Relaxed structures from a DFT study of an O vacancy near the interface of nitrided SiO2 on the polar faces of 4H-SiC

They can include metastable forms and reference structures, such as a clean host or a free molecule. Learned potentials proposed many of the starting structures, and made any amorphous part.

A periodic cell (C83H3N13O61Si122, charge +2), relaxed in HSE06:
282
Lattice="11.0972 0 0 -0.4268 11.089 0 -0.4669 -0.38 26.8402" pbc="T T T"
C 7.996 0.687 0.62
C 2.055 2.065 0.716
C 6.358 6.534 0.738
C 3.297 7.295 0.711
C 0.218 7.938 0.694
C 10.13 2.932 0.781
N 5.02 1.377 0.939
C 1.212 5.06 0.861
N 8.383 8.786 0.908
N 5.417 9.565 0.891
N 10.556 10.97 0.912
N 7.11 3.604 0.959
N 4.203 4.289 0.973
N 9.257 5.829 1.014
N 2.459 10.249 0.953
Si 5.037 7.857 1.312
Si 10.055 9.286 1.321
Si 7.11 9.994 1.313
Si 1.591 0.325 1.377
Si 9.748 1.128 1.352
Si 6.687 1.905 1.384
Si 3.777 2.593 1.39
Si 0.772 3.331 1.428
Si 8.785 4.137 1.442
Si 5.855 4.781 1.427
Si 2.949 5.516 1.437
Si 8.057 7.078 1.431
Si 2.001 8.551 1.357
Si 4.149 10.758 1.391
Si -0.155 6.248 1.49
C 9.693 1.133 3.235
C 4.999 7.771 3.213
C 1.996 8.496 3.242
C 10.133 9.236 3.222
C 7.133 10.022 3.216
C 1.586 0.381 3.259
C 6.715 1.859 3.26
C 3.72 2.593 3.272
C 0.749 3.331 3.291
C 8.838 4.084 3.302
C 5.865 4.832 3.293
C 2.884 5.562 3.298
C -0.115 6.285 3.331
C 7.984 7.055 3.293
C 4.147 10.732 3.267
Si 6.28 0.14 3.899
Si 3.293 0.87 3.907
Si 0.308 1.604 3.9
Si 8.412 2.353 3.906
Si 5.432 3.094 3.909
Si 2.456 3.828 3.921
Si 10.552 4.558 3.932
Si 7.562 5.325 3.931
Si 4.587 6.059 3.913
Si 1.595 6.785 3.922
Si 9.694 7.536 3.922
Si 6.702 8.291 3.885
Si 3.714 9.004 3.881
Si 0.728 9.739 3.888
Si 8.845 10.482 3.867
C 6.276 0.135 5.792
C 3.291 0.87 5.795
C 0.302 1.604 5.785
C 8.413 2.347 5.792
C 5.433 3.093 5.793
C 2.446 3.831 5.8
C 10.548 4.564 5.807
C 7.557 5.319 5.807
C 4.58 6.057 5.797
C 1.588 6.786 5.806
C 9.687 7.532 5.802
C 6.694 8.276 5.784
C 3.711 8.999 5.782
C 0.727 9.732 5.78
C 8.837 10.474 5.764
Si 1.581 0.366 6.404
Si 9.69 1.105 6.399
Si 6.706 1.857 6.422
Si 3.727 2.598 6.415
Si 0.735 3.332 6.414
Si 8.832 4.08 6.412
Si 5.851 4.82 6.428
Si 2.875 5.558 6.421
Si -0.129 6.299 6.416
Si 7.977 7.043 6.427
Si 4.992 7.777 6.426
Si 2.007 8.508 6.429
Si 10.117 9.252 6.419
Si 7.128 9.993 6.415
Si 4.14 10.724 6.419
C 1.578 0.358 8.281
C 9.685 1.097 8.276
C 6.701 1.858 8.309
C 3.728 2.599 8.292
C 0.732 3.332 8.294
C 8.822 4.085 8.284
C 5.842 4.816 8.316
C 2.874 5.557 8.3
C -0.138 6.303 8.292
C 7.975 7.037 8.319
C 4.986 7.769 8.317
C 2 8.504 8.326
C 10.113 9.252 8.311
C 7.121 9.987 8.306
C 4.134 10.72 8.314
Si -0.123 -0.114 8.934
Si 7.98 0.622 8.932
Si 4.991 1.36 8.935
Si 2.029 2.072 8.884
Si 10.087 2.832 8.864
Si 7.125 3.587 8.937
Si 1.159 5.091 8.893
Si 9.263 5.799 8.937
Si 8.405 8.763 8.942
Si 5.413 9.487 8.947
Si 4.138 4.322 8.951
Si 6.266 6.539 8.951
Si 3.281 7.273 8.961
Si 0.286 8.014 8.954
Si 2.423 10.228 8.953
C 2.034 2.059 10.745
C 10.075 2.827 10.712
C -0.122 -0.11 10.839
C 7.977 0.624 10.829
C 4.981 1.358 10.83
C 7.128 3.59 10.834
C 1.156 5.103 10.756
C 9.264 5.795 10.842
C 8.401 8.767 10.838
C 5.402 9.473 10.848
C 4.137 4.322 10.865
C 6.264 6.535 10.852
C 3.267 7.264 10.873
C 0.269 8.009 10.866
C 2.411 10.221 10.864
Si 0.722 3.327 11.137
Si 9.698 1.135 11.425
Si 6.687 1.862 11.43
Si 8.857 4.057 11.431
Si 7.979 7.037 11.444
Si 7.106 9.989 11.447
Si 1.575 0.386 11.491
Si 3.691 2.59 11.454
Si 5.855 4.811 11.484
Si 2.833 5.534 11.495
Si -0.129 6.27 11.495
Si 4.973 7.743 11.499
Si 1.972 8.491 11.489
Si 10.102 9.267 11.472
Si 4.128 10.718 11.45
C 0.722 3.32 12.862
C 9.712 1.16 13.325
C 6.668 1.87 13.305
C 8.895 4.042 13.35
C 7.982 7.043 13.32
C 7.092 9.996 13.337
C 4.12 10.704 13.341
C 3.669 2.598 13.367
C 5.893 4.814 13.415
C 2.81 5.494 13.445
C 4.949 7.711 13.435
C 1.947 8.488 13.384
C 10.084 9.292 13.39
C 1.567 0.406 13.479
C -0.137 6.247 13.468
Si 6.236 0.145 13.928
Si 0.342 1.829 13.88
Si 8.394 2.35 13.897
Si 2.194 3.722 13.88
Si -0.382 4.369 13.889
Si 7.658 5.311 13.931
Si 3.665 8.984 13.929
Si 8.786 10.544 13.924
Si 3.307 0.871 13.983
Si 5.4 3.1 13.977
Si 9.657 7.565 13.972
Si 6.682 8.255 13.972
Si 4.537 5.946 14.063
Si 1.565 6.743 14.091
Si 0.678 9.745 14.059
C 0.719 3.279 15.176
O 8.365 2.19 15.54
H 6.704 8.258 15.456
O 3.596 0.925 15.616
O 7.985 5.409 15.559
O 3.459 8.992 15.558
O 8.543 10.724 15.567
N 6.28 0.385 15.689
O 4.533 5.641 15.723
N 9.482 7.732 15.713
N 5.325 3.047 15.752
N 0.659 9.454 15.821
N 1.661 6.861 15.888
Si 7.91 0.748 16.135
Si 5.007 1.408 16.273
H 0.701 3.249 16.263
Si 2.089 8.532 16.284
Si 9.054 6.238 16.435
Si 4.926 4.411 16.709
O 10.45 5.42 16.721
Si 10.433 8.763 16.72
Si 0.664 6.295 17.178
O 7.97 0.883 17.719
O 6.065 5.026 17.744
O 3.843 3.861 17.837
O 0.035 7.694 17.756
O 2.494 8.71 17.826
O 4.803 1.44 17.9
O 8.332 6.508 17.858
O 9.637 9.61 17.884
Si 6.937 6.106 18.497
O 1.272 5.704 18.601
O 0.41 0.446 18.773
Si 3.927 2.52 18.753
O 6.201 7.502 18.845
Si 7.723 0.518 19.231
O 2.463 1.976 19.168
Si 10.003 10.415 19.226
O 6.212 10.363 19.348
Si 2.573 8.937 19.391
Si 1.687 0.696 19.727
Si 5.707 8.825 19.66
O 7.592 5.169 19.843
O 4.125 8.758 19.824
O 2.205 10.465 19.77
O 9.094 -0.026 19.856
O 7.489 2.033 19.913
Si 0.854 6.412 20.017
O 10.28 6.257 20.1
O 1.608 7.851 20.126
O 4.666 2.739 20.179
Si 7.619 3.454 20.633
O -0.448 9.658 20.559
Si 9.041 5.551 20.788
O 9.091 3.944 21.135
O 6.372 8.493 21.113
O 1.062 0.81 21.255
O 1.258 5.684 21.41
Si 5.122 2.644 21.715
O 6.47 3.59 21.732
Si 0.153 10.458 21.863
O 8.516 6.447 22.003
O 5.581 1.173 22.209
Si 6.544 9.413 22.37
O 7.511 10.723 22.356
O 3.998 3.127 22.73
O 1.393 9.915 22.744
Si 1.338 5.811 23.022
O 10.051 10.394 22.985
O 5.217 9.805 23.126
O 7.735 8.589 23.292
Si 7.858 6.873 23.402
Si 5.335 0.276 23.54
O 2.294 7.018 23.486
Si 8.576 10.201 23.468
O 1.939 4.438 23.57
O 6.433 6.186 23.575
O -0.099 6.035 23.724
O 3.78 0.298 23.851
Si 3.288 3.729 24.05
Si 2.083 10.435 24.13
O 4.38 4.778 24.633
O 8.746 6.727 24.684
O 4.559 7.458 24.69
O 6.28 0.693 24.78
Si 5.348 6.057 24.799
Si 2.96 7.614 24.829
O 1.532 0.258 25.014
O 2.563 9.153 24.956
O 8.224 10.59 24.954
O 2.774 2.622 25.107
Si 10.139 6.023 25.108
O 8.472 2.062 25.201
O 0.078 2.33 25.203
O 9.78 4.463 25.41
Si 7.685 0.68 25.619
Si 1.516 1.742 25.688
Si 9.768 2.874 25.803
O 2.556 6.749 26.134
O -0.285 7.105 26.133
O 6.167 6 26.171
H 0.786 4.687 26.61

A periodic cell (C83H3N13O61Si122, charge +2), relaxed in HSE06:
282
Lattice="11.0972 0 0 -0.4268 11.089 0 -0.4669 -0.38 26.8402" pbc="T T T"
C 7.996 0.673 0.617
C 2.051 2.058 0.715
C 6.352 6.526 0.738
C 3.292 7.282 0.712
C 0.217 7.934 0.708
C 10.124 2.92 0.782
N 5.019 1.371 0.936
C 1.207 5.053 0.863
N 8.382 8.779 0.909
N 5.416 9.557 0.891
N 10.555 10.963 0.913
N 7.11 3.598 0.957
N 4.201 4.282 0.972
N 9.259 5.824 1.014
N 2.459 10.244 0.955
Si 5.033 7.849 1.312
Si 10.054 9.28 1.326
Si 7.109 9.984 1.316
Si 1.591 0.318 1.379
Si 9.746 1.119 1.354
Si 6.688 1.898 1.379
Si 3.776 2.586 1.388
Si 0.768 3.324 1.428
Si 8.783 4.131 1.442
Si 5.853 4.774 1.428
Si 2.946 5.507 1.442
Si 8.056 7.072 1.429
Si 2.001 8.545 1.36
Si 4.149 10.752 1.392
Si -0.155 6.243 1.499
C 9.693 1.127 3.235
C 4.999 7.766 3.213
C 1.999 8.491 3.244
C 10.133 9.232 3.225
C 7.134 10.017 3.217
C 1.587 0.376 3.259
C 6.717 1.853 3.256
C 3.721 2.587 3.27
C 0.748 3.325 3.29
C 8.839 4.08 3.301
C 5.865 4.827 3.293
C 2.884 5.556 3.3
C -0.115 6.28 3.336
C 7.984 7.049 3.291
C 4.149 10.728 3.267
Si 6.281 0.136 3.899
Si 3.295 0.865 3.907
Si 0.309 1.599 3.901
Si 8.413 2.348 3.905
Si 5.434 3.089 3.908
Si 2.457 3.822 3.921
Si 10.553 4.552 3.934
Si 7.563 5.321 3.93
Si 4.588 6.054 3.913
Si 1.597 6.78 3.924
Si 9.694 7.531 3.923
Si 6.702 8.286 3.885
Si 3.716 9 3.882
Si 0.73 9.734 3.889
Si 8.845 10.477 3.869
C 6.28 0.133 5.791
C 3.295 0.868 5.794
C 0.305 1.601 5.785
C 8.416 2.345 5.79
C 5.437 3.09 5.791
C 2.45 3.828 5.8
C 10.552 4.561 5.807
C 7.561 5.317 5.806
C 4.584 6.055 5.796
C 1.592 6.784 5.806
C 9.691 7.53 5.801
C 6.698 8.274 5.782
C 3.715 8.997 5.782
C 0.732 9.73 5.78
C 8.841 10.472 5.765
Si 1.586 0.364 6.404
Si 9.694 1.104 6.399
Si 6.71 1.855 6.422
Si 3.732 2.595 6.414
Si 0.74 3.329 6.414
Si 8.836 4.078 6.412
Si 5.855 4.818 6.427
Si 2.88 5.556 6.42
Si -0.124 6.297 6.415
Si 7.981 7.041 6.426
Si 4.997 7.775 6.426
Si 2.012 8.506 6.429
Si 10.122 9.251 6.419
Si 7.132 9.992 6.415
Si 4.145 10.723 6.42
C 1.586 0.359 8.281
C 9.691 1.098 8.274
C 6.707 1.858 8.309
C 3.736 2.599 8.291
C 0.739 3.332 8.293
C 8.828 4.084 8.282
C 5.849 4.816 8.314
C 2.881 5.557 8.297
C -0.131 6.303 8.29
C 7.982 7.038 8.316
C 4.993 7.77 8.315
C 2.008 8.505 8.325
C 10.121 9.253 8.309
C 7.128 9.988 8.305
C 4.141 10.721 8.314
Si -0.115 -0.111 8.932
Si 7.987 0.624 8.932
Si 4.998 1.361 8.938
Si 2.037 2.073 8.884
Si 10.094 2.832 8.862
Si 7.131 3.588 8.936
Si 1.167 5.091 8.89
Si 9.27 5.8 8.933
Si 6.273 6.54 8.948
Si 8.413 8.766 8.939
Si 5.421 9.488 8.947
Si 4.146 4.322 8.95
Si 3.289 7.273 8.96
Si 0.294 8.016 8.952
Si 2.431 10.229 8.954
C 2.046 2.062 10.744
C 10.085 2.831 10.71
C -0.111 -0.103 10.835
C 7.986 0.628 10.83
C 4.991 1.361 10.833
C 7.137 3.593 10.832
C 1.167 5.105 10.752
C 9.274 5.798 10.835
C 6.273 6.538 10.846
C 8.412 8.773 10.833
C 5.412 9.476 10.848
C 4.146 4.324 10.862
C 3.278 7.266 10.869
C 0.28 8.013 10.862
C 2.422 10.224 10.865
Si 0.733 3.33 11.136
Si 9.708 1.139 11.425
Si 6.697 1.867 11.435
Si 8.867 4.06 11.426
Si 7.989 7.041 11.433
Si 7.116 9.994 11.448
Si 1.586 0.39 11.491
Si 3.702 2.595 11.457
Si 5.863 4.815 11.481
Si 2.844 5.537 11.493
Si -0.118 6.272 11.486
Si 4.984 7.745 11.496
Si 1.984 8.492 11.486
Si 10.115 9.275 11.466
Si 4.138 10.72 11.455
C 0.735 3.325 12.861
C 9.724 1.167 13.325
C 6.679 1.878 13.311
C 8.905 4.048 13.343
C 7.996 7.05 13.304
C 7.104 10.004 13.339
C 4.132 10.708 13.348
C 3.683 2.606 13.372
C 5.902 4.822 13.408
C 2.822 5.499 13.441
C 4.964 7.715 13.428
C 1.963 8.488 13.38
C 10.104 9.306 13.379
C 1.582 0.414 13.479
C -0.123 6.25 13.452
Si 6.248 0.153 13.935
Si 0.354 1.837 13.88
Si 8.407 2.359 13.899
Si 2.206 3.73 13.88
Si -0.373 4.376 13.883
Si 7.666 5.32 13.915
Si 9.677 7.575 13.942
Si 3.681 8.983 13.93
Si 8.8 10.551 13.924
Si 3.322 0.88 13.986
Si 5.413 3.114 13.987
Si 6.698 8.258 13.967
Si 4.548 5.953 14.062
Si 1.573 6.742 14.088
Si 0.703 9.749 14.051
C 0.727 3.292 15.175
H 6.723 8.255 15.45
O 8.382 2.205 15.545
O 7.979 5.424 15.537
O 3.613 0.942 15.618
O 3.48 8.967 15.56
O 8.55 10.739 15.567
N 6.294 0.404 15.699
O 4.539 5.654 15.718
N 9.514 7.754 15.669
N 5.344 3.074 15.767
N 0.702 9.457 15.81
N 1.655 6.843 15.887
Si 7.924 0.765 16.138
Si 5.02 1.434 16.279
H 0.705 3.264 16.263
Si 2.112 8.507 16.288
Si 9.027 6.287 16.404
Si 4.965 4.453 16.73
O 10.402 5.443 16.727
Si -0.631 8.769 16.681
Si 0.637 6.289 17.177
O 7.986 0.903 17.735
O 6.086 5.115 17.747
O 0.045 7.709 17.737
O 8.259 6.689 17.752
O 2.526 8.664 17.834
O 9.699 9.645 17.831
O 4.805 1.455 17.906
O 3.881 3.886 17.863
Si 6.876 6.317 18.449
O 1.202 5.693 18.615
O 6.006 7.679 18.601
O 0.313 0.54 18.84
Si 3.938 2.536 18.762
Si 7.687 0.365 19.184
O 2.472 1.994 19.193
Si 10.004 10.389 19.214
O 6.055 10.379 19.264
Si 2.503 8.926 19.399
Si 5.579 8.851 19.609
Si 1.648 0.731 19.734
O 2.118 10.47 19.702
O 9.005 -0.262 19.824
O 7.425 5.8 19.911
O 4.023 8.779 19.943
Si 0.75 6.422 20.014
O 7.491 1.771 20.062
O 10.183 6.331 20.067
O 1.525 7.852 20.122
O 4.702 2.733 20.192
O -0.426 9.666 20.551
Si 8.85 5.705 20.68
Si 7.67 3.098 20.845
O 8.944 4.017 20.81
O 6.38 8.51 21.002
O 1.073 0.818 21.286
O 1.146 5.69 21.412
Si 5.074 2.568 21.739
O 6.505 3.443 21.838
Si 0.157 10.454 21.865
O 8.612 6.309 22.146
O 5.507 1.087 22.206
Si 6.548 9.366 22.308
O 7.496 10.696 22.349
O 3.969 3.096 22.733
O 1.387 9.899 22.75
Si 1.282 5.795 23.019
O 10.037 10.383 22.969
O 5.225 9.728 23.096
O 7.745 8.546 23.231
Si 7.865 6.832 23.447
Si 5.328 0.183 23.548
O 1.903 4.412 23.531
O 2.268 6.981 23.481
Si 8.564 10.155 23.452
O 6.419 6.179 23.587
O -0.121 6.025 23.776
O 3.789 0.213 23.915
Si 3.251 3.725 24.042
Si 2.055 10.395 24.156
O 4.347 4.776 24.607
O 4.524 7.451 24.686
O 6.295 0.632 24.758
Si 5.317 6.052 24.797
O 8.712 6.745 24.766
Si 2.921 7.573 24.83
O 8.222 10.535 24.945
O 1.509 0.249 25.013
O 2.479 9.098 24.985
O 2.754 2.614 25.1
Si 10.107 6.014 25.148
O 8.476 2.019 25.188
O 0.067 2.328 25.202
O 9.737 4.445 25.413
Si 7.692 0.633 25.611
Si 1.502 1.732 25.689
Si 9.753 2.856 25.806
O 2.55 6.7 26.14
O 6.134 5.984 26.168
O -0.283 7.091 26.155
H 0.782 4.685 26.612

A periodic cell (C83H3N13O61Si122, charge +1, net moment 1 μB), relaxed in HSE06:
282
Lattice="11.0972 0 0 -0.4268 11.089 0 -0.4669 -0.38 26.8402" pbc="T T T"
C 7.996 0.669 0.609
C 2.054 2.058 0.71
C 6.354 6.525 0.735
C 3.287 7.279 0.71
C 0.214 7.932 0.705
C 10.126 2.919 0.781
N 5.019 1.371 0.938
C 1.207 5.052 0.864
N 8.381 8.778 0.912
N 5.415 9.558 0.892
N 10.555 10.962 0.913
N 7.11 3.597 0.959
N 4.201 4.282 0.977
N 9.256 5.823 1.021
N 2.459 10.243 0.957
Si 9.743 1.118 1.345
Si 5.031 7.847 1.302
Si 10.054 9.279 1.322
Si 7.108 9.986 1.31
Si 1.591 0.321 1.371
Si 6.69 1.895 1.371
Si 3.775 2.586 1.384
Si 0.768 3.322 1.422
Si 8.785 4.129 1.438
Si 5.853 4.774 1.424
Si 2.946 5.506 1.44
Si 8.054 7.071 1.427
Si 1.999 8.544 1.356
Si 4.148 10.752 1.388
Si -0.156 6.243 1.495
C 9.692 1.126 3.232
C 4.997 7.765 3.209
C 1.997 8.491 3.242
C 10.132 9.232 3.224
C 7.133 10.017 3.215
C 1.586 0.376 3.256
C 6.717 1.852 3.253
C 3.721 2.587 3.269
C 0.748 3.325 3.288
C 8.838 4.079 3.3
C 5.865 4.827 3.292
C 2.884 5.555 3.3
C -0.115 6.279 3.335
C 7.983 7.05 3.292
C 4.148 10.728 3.265
Si 6.28 0.136 3.896
Si 3.293 0.865 3.904
Si 0.308 1.599 3.896
Si 8.413 2.347 3.901
Si 5.434 3.088 3.904
Si 2.456 3.821 3.919
Si 10.552 4.551 3.931
Si 7.562 5.32 3.928
Si 4.588 6.054 3.91
Si 1.596 6.78 3.921
Si 9.694 7.531 3.92
Si 6.701 8.286 3.881
Si 3.715 8.999 3.878
Si 0.729 9.735 3.886
Si 8.844 10.477 3.865
C 6.278 0.133 5.789
C 3.294 0.868 5.792
C 0.304 1.602 5.782
C 8.415 2.345 5.788
C 5.436 3.09 5.789
C 2.448 3.828 5.798
C 10.551 4.561 5.805
C 7.56 5.317 5.804
C 4.583 6.055 5.794
C 1.591 6.785 5.804
C 9.69 7.531 5.8
C 6.696 8.274 5.78
C 3.714 8.997 5.779
C 0.73 9.731 5.778
C 8.839 10.473 5.763
Si 1.585 0.365 6.402
Si 9.692 1.104 6.397
Si 6.709 1.856 6.42
Si 3.731 2.596 6.412
Si 0.738 3.329 6.412
Si 8.835 4.078 6.41
Si 5.854 4.818 6.425
Si 2.879 5.556 6.418
Si -0.126 6.297 6.413
Si 7.98 7.042 6.424
Si 4.995 7.776 6.423
Si 2.01 8.507 6.427
Si 10.12 9.252 6.417
Si 7.13 9.992 6.412
Si 4.143 10.723 6.418
C 1.585 0.36 8.278
C 9.689 1.099 8.272
C 6.706 1.859 8.306
C 3.734 2.6 8.289
C 0.737 3.333 8.29
C 8.827 4.085 8.279
C 5.848 4.817 8.311
C 2.88 5.558 8.294
C -0.133 6.304 8.287
C 7.98 7.039 8.314
C 4.992 7.771 8.312
C 2.006 8.506 8.322
C 10.119 9.255 8.306
C 7.126 9.99 8.302
C 4.139 10.722 8.311
Si -0.117 -0.109 8.931
Si 7.985 0.625 8.932
Si 4.997 1.362 8.938
Si 2.036 2.074 8.884
Si 10.093 2.833 8.861
Si 7.13 3.589 8.936
Si 4.144 4.323 8.95
Si 1.165 5.093 8.888
Si 9.269 5.801 8.932
Si 6.271 6.541 8.947
Si 8.411 8.767 8.938
Si 5.419 9.489 8.947
Si 3.287 7.274 8.959
Si 0.292 8.017 8.951
Si 2.429 10.231 8.954
C 2.044 2.065 10.743
C 10.083 2.832 10.708
C 1.165 5.106 10.748
C -0.112 -0.1 10.832
C 7.984 0.631 10.828
C 4.989 1.363 10.832
C 7.135 3.595 10.83
C 9.272 5.799 10.832
C 6.271 6.54 10.843
C 8.409 8.776 10.829
C 5.409 9.478 10.846
C 4.144 4.326 10.859
C 3.276 7.267 10.865
C 0.277 8.015 10.857
C 2.42 10.226 10.863
Si 0.731 3.332 11.136
Si 9.706 1.141 11.426
Si 6.695 1.87 11.439
Si 8.865 4.061 11.429
Si 7.987 7.044 11.432
Si 7.113 9.997 11.449
Si 1.585 0.393 11.493
Si 3.701 2.598 11.46
Si 5.861 4.817 11.483
Si 2.841 5.539 11.493
Si -0.12 6.274 11.487
Si 4.981 7.746 11.497
Si 1.981 8.494 11.485
Si 10.113 9.278 11.465
Si 4.137 10.723 11.458
C 0.731 3.328 12.86
C 9.722 1.169 13.322
C 6.676 1.882 13.311
C 8.902 4.048 13.342
C 7.994 7.054 13.297
C 7.1 10.007 13.336
C 4.131 10.71 13.348
C 3.682 2.61 13.371
C 5.9 4.825 13.405
C 2.818 5.502 13.436
C -0.126 6.252 13.446
C 4.96 7.716 13.425
C 1.961 8.489 13.373
C 10.102 9.31 13.372
C 1.582 0.417 13.476
Si 6.247 0.159 13.945
Si 0.352 1.839 13.88
Si 8.403 2.358 13.907
Si 2.203 3.733 13.881
Si -0.376 4.38 13.885
Si 7.663 5.324 13.914
Si 9.674 7.58 13.942
Si 3.677 8.985 13.93
Si 8.796 10.553 13.926
Si 3.323 0.884 13.992
Si 5.412 3.12 13.999
Si 6.695 8.261 13.965
Si 0.702 9.75 14.05
Si 4.544 5.953 14.066
Si 1.569 6.744 14.09
C 0.724 3.294 15.173
H 6.718 8.257 15.446
O 8.384 2.198 15.546
O 7.976 5.431 15.527
O 3.618 0.952 15.618
O 3.472 8.966 15.555
O 8.546 10.74 15.561
N 6.292 0.413 15.699
O 4.527 5.65 15.711
N 9.507 7.766 15.659
N 5.347 3.086 15.771
N 0.7 9.457 15.799
N 1.648 6.843 15.881
Si 7.923 0.762 16.162
Si 5.022 1.446 16.296
H 0.703 3.267 16.261
Si 2.104 8.506 16.291
Si 9.013 6.3 16.405
O 10.392 5.452 16.702
Si 10.458 8.781 16.679
Si 4.976 4.468 16.751
Si 0.624 6.29 17.176
O 7.987 0.877 17.745
O 6.087 5.166 17.733
O 8.243 6.722 17.733
O 0.036 7.714 17.721
O 2.516 8.66 17.831
O 9.714 9.671 17.818
O 4.808 1.467 17.913
O 3.898 3.892 17.875
Si 6.867 6.364 18.467
O 1.181 5.697 18.609
O 5.978 7.725 18.559
Si 3.964 2.551 18.8
O 0.298 0.567 18.85
Si 7.658 0.416 19.232
O 2.482 1.995 19.182
Si 9.984 10.413 19.215
O 6.032 10.397 19.265
Si 2.484 8.924 19.401
Si 5.561 8.877 19.596
Si 1.646 0.746 19.73
O 2.095 10.469 19.683
O 8.555 10.806 19.818
O 7.404 5.953 19.936
O 4.002 8.781 19.942
Si 0.705 6.42 20.014
O 7.437 1.772 20.079
O 10.157 6.334 20.067
O 1.497 7.85 20.109
O 4.691 2.758 20.226
O -0.431 9.684 20.545
O 8.924 4.021 20.726
Si 8.815 5.644 20.663
O 6.348 8.508 20.992
Si 7.995 2.779 21.247
O 1.086 0.826 21.289
O 1.144 5.693 21.402
Si 5.2 2.58 21.74
O 6.61 3.375 21.903
Si 0.154 10.466 21.857
O 5.488 1.035 22.176
O 8.633 6.259 22.156
Si 6.541 9.349 22.299
O 7.484 10.681 22.339
O 1.382 9.902 22.746
O 4.076 3.074 22.769
Si 1.306 5.766 23.002
O 10.038 10.387 22.969
O 5.236 9.701 23.124
O 7.758 8.533 23.209
Si 7.877 6.815 23.422
Si 8.559 10.148 23.429
Si 5.33 0.17 23.528
O 1.95 4.381 23.478
O 2.295 6.952 23.478
O 6.413 6.205 23.595
O -0.079 5.992 23.797
O 3.799 0.182 23.943
Si 3.299 3.709 24.018
Si 2.051 10.385 24.152
O 4.34 4.795 24.636
O 4.52 7.46 24.742
O 6.29 0.631 24.752
Si 5.323 6.061 24.802
O 8.723 6.741 24.752
Si 2.913 7.56 24.832
O 8.219 10.526 24.93
O 1.513 0.249 25.016
O 2.436 9.075 24.987
O 2.767 2.621 25.099
Si 10.112 6.008 25.135
O 8.479 2.013 25.201
O 0.076 2.336 25.207
O 9.734 4.446 25.432
Si 7.689 0.624 25.588
Si 1.515 1.738 25.674
Si 9.754 2.854 25.798
O 2.526 6.691 26.146
O 6.153 5.981 26.172
O -0.289 7.086 26.158
H 0.783 4.686 26.613
